Computed properties of Ta4WSe10 (Cm)

The starting structure is a guess, made by putting other elements into another crystal's structure, and relaxing or resizing it with learned potentials.

Our DFT code relaxed the cell in r2SCAN+D3(BJ), with our DFT code's soft PAW datasets, plane waves to 500 eV, Gaussian smearing of 0.1 eV. A copy was also relaxed with rVV10 (our DFT code).

Computing times, on virtual CPUs of a shared AMD EPYC server
Method | k-points | One run
r2SCAN+D3(BJ) (our DFT code) | 10×10×3 | 2.6 min on 4 CPUs
r2SCAN+D3(BJ) (VASP) | 10×10×3 | not given
rVV10 (our DFT code) | 10×10×3 | 3 min on 2 CPUs
MS-B86bl (VASP) | 10×10×3 | not given
r2SCAN+SOC (our DFT code) | 10×10×3 | 2.7 min on 8 CPUs
One run is the wall time to compute the 15-atom cell from scratch, at fixed geometry with those k-points, plus any analysis of its bands, orbitals and charges, which differs between methods.

The density of states is a broadened average over interpolated bands, and can be 20% or more from the value at the Fermi level itself.

The crystal is monoclinic (Cm). Its primitive cell in extended XYZ format, in Å:
15
Lattice="0 -3.4167 0 -9.4429 1.7084 0.1825 1.1844 0 -10.1227" pbc="T T T"
Se -0.366 0 -6.267
Se -2.711 0 -8.691
Se -4.649 0 -2.106
Se -7.016 0 -4.543
Se -7.775 0 -8.065
Se -1.853 -1.708 -0.534
Se -2.579 -1.708 -4.226
Se -4.825 -1.708 -6.547
Se -6.872 -1.708 -0.046
Se -9.136 -1.708 -2.374
Ta 1.155 0 -10.091
Ta -2.89 0 -6.173
Ta -7.217 0 -1.98
Ta -5.175 -1.708 -3.966
W -0.885 -1.708 -8.11

Property | r2SCAN+D3(BJ) | rVV10
Formation energy (eV/atom) | −0.870 | −0.679
Volume per atom (Å³) | 21.72 | 22.52
Density of states within 0.4 eV of E_F (states/eV per atom) | 0.41 | 0.51

It has no band gap in r2SCAN+D3(BJ), and the states at the Fermi level are mainly Ta d and Se p.